Relaxed crystal structures

BiHg3Se4Br (P63mc), relaxed in r2SCAN+rVV10:
{"group": "P6_3mc", "cell": {"a": 7.994, "c": 9.193}, "sites": [["Hg", "6c", 0.4949, 0.5051, 0], ["Bi", "2a", 0, 0, 0.0676], ["Se", "2b", "1/3", "2/3", 0.1417], ["Se", "6c", 0.1544, 0.8456, 0.387], ["Br", "2b", "1/3", "2/3", 0.7232]]}

TlHg3O2F3 (P63mc), relaxed in r2SCAN+rVV10:
{"group": "P6_3mc", "cell": {"a": 7.003, "c": 6.905}, "sites": [["Hg", "6c", 0.1689, 0.8311, 0], ["O", "2a", 0, 0, 0.9386], ["O", "2b", "1/3", "2/3", 0.0778], ["Tl", "2b", "1/3", "2/3", 0.4764], ["F", "6c", 0.5206, 0.4794, 0.2573]]}

Hg3O2(TeO3) (P63mc), relaxed in r2SCAN+rVV10:
{"group": "P6_3mc", "cell": {"a": 7.128, "c": 6.663}, "sites": [["Hg", "6c", 0.1684, 0.8316, 0], ["O", "2a", 0, 0, 0.9407], ["O", "2b", "1/3", "2/3", 0.0625], ["Te", "2b", "1/3", "2/3", 0.5485], ["O", "6c", 0.5358, 0.4642, 0.189]]}

BiHg3Se3SBr (P63mc), relaxed in r2SCAN+rVV10:
{"group": "P6_3mc", "cell": {"a": 7.94, "c": 9.058}, "sites": [["Hg", "6c", 0.4914, 0.5086, 0], ["Bi", "2a", 0, 0, 0.0672], ["S", "2b", "1/3", "2/3", 0.1336], ["Se", "6c", 0.1558, 0.8442, 0.3847], ["Br", "2b", "1/3", "2/3", 0.7232]]}

BiHg3Se4I (P63mc), relaxed in r2SCAN:
{"group": "P6_3mc", "cell": {"a": 8.01, "c": 10.131}, "sites": [["Hg", "6c", 0.4954, 0.5046, 0], ["Bi", "2a", 0, 0, 0.0449], ["Se", "2b", "1/3", "2/3", 0.1299], ["Se", "6c", 0.1568, 0.8432, 0.3891], ["I", "2b", "1/3", "2/3", 0.7227]]}

BiHg3SeS3Br (P63mc), relaxed in r2SCAN+rVV10:
{"group": "P6_3mc", "cell": {"a": 7.756, "c": 9.17}, "sites": [["Hg", "6c", 0.4968, 0.5032, 0], ["Bi", "2a", 0, 0, 0.0667], ["Se", "2b", "1/3", "2/3", 0.1478], ["S", "6c", 0.1531, 0.8469, 0.3972], ["Br", "2b", "1/3", "2/3", 0.7289]]}

BiHg3TeS3Br (P63mc), relaxed in r2SCAN+rVV10:
{"group": "P6_3mc", "cell": {"a": 7.832, "c": 9.51}, "sites": [["Hg", "6c", 0.5017, 0.4983, 0], ["Bi", "2a", 0, 0, 0.0602], ["Te", "2b", "1/3", "2/3", 0.1543], ["S", "6c", 0.1524, 0.8476, 0.3982], ["Br", "2b", "1/3", "2/3", 0.7258]]}

BiHg3SeS3Br (P213), relaxed in r2SCAN+rVV10:
{"group": "P2_13", "cell": {"a": 10.167}, "sites": [["Hg", "12b", 0.5678, 0.4648, 0.2563], ["Bi", "4a", 0.1523, 0.1523, 0.1523], ["Se", "4a", 0.3754, 0.3754, 0.3754], ["S", "12b", 0.2552, 0.0545, 0.3621], ["Br", "4a", 0.8272, 0.8272, 0.8272]]}

BiHg3SeS3Br (Pm), relaxed in r2SCAN+rVV10:
{"group": "Pm", "cell": {"a": 7.245, "b": 4.221, "c": 16.255, "beta": 88.27}, "sites": [["Bi", "1a", 0, 0, 0.354], ["Bi", "1b", 0.4799, 0.5, 0.3605], ["S", "1a", 0.2938, 0, 0.4521], ["S", "1b", 0.8092, 0.5, 0.4424], ["Hg", "1a", 0.21, 0, 0.6089], ["Hg", "1b", 0.7364, 0.5, 0.5952], ["S", "1a", 0.5652, 0, 0.6434], ["S", "1b", 0.0607, 0.5, 0.6609], ["Hg", "1a", 0.6554, 0, 0.7867], ["Hg", "1b", 0.0518, 0.5, 0.8228], ["Se", "1a", -0.0972, 0, 0.891], ["Br", "1b", 0.4229, 0.5, 0.853], ["S", "1a", 0.6392, 0, 0.2704], ["S", "1b", 0.1556, 0.5, 0.2623], ["Hg", "1a", 0.482, 0, 0.1419], ["Hg", "1b", 0.0769, 0.5, 0.0996], ["Se", "1a", 0.2407, 0, 0.0369], ["Br", "1b", 0.7176, 0.5, 0.0666]]}
